Relaxed crystal structures

ScMoO4 (P-1), relaxed in PBE0:
{"group": "P-1", "cell": {"a": 4.814, "b": 5.579, "c": 5.104, "alpha": 91.72, "beta": 94.8, "gamma": 88.82}, "sites": [["Sc", "2i", 0.4884, 0.6609, 0.2695], ["Mo", "2i", 0.0174, 0.1371, 0.2146], ["O", "2i", 0.2442, 0.1301, 0.9269], ["O", "2i", 0.2008, 0.8923, 0.4198], ["O", "2i", 0.2729, 0.3713, 0.3905], ["O", "2i", 0.751, 0.3557, 0.1096]]}

ScMoO4 (Pbcn), relaxed in PBE0:
{"group": "Pbcn", "cell": {"a": 4.742, "b": 5.74, "c": 10.081}, "sites": [["Sc", "4a", 0, 0, 0], ["Mo", "4c", 0, 0.3428, 0.25], ["O", "8d", 0.2005, 0.2823, 0.0928], ["O", "8d", 0.2398, 0.0556, 0.3257]]}
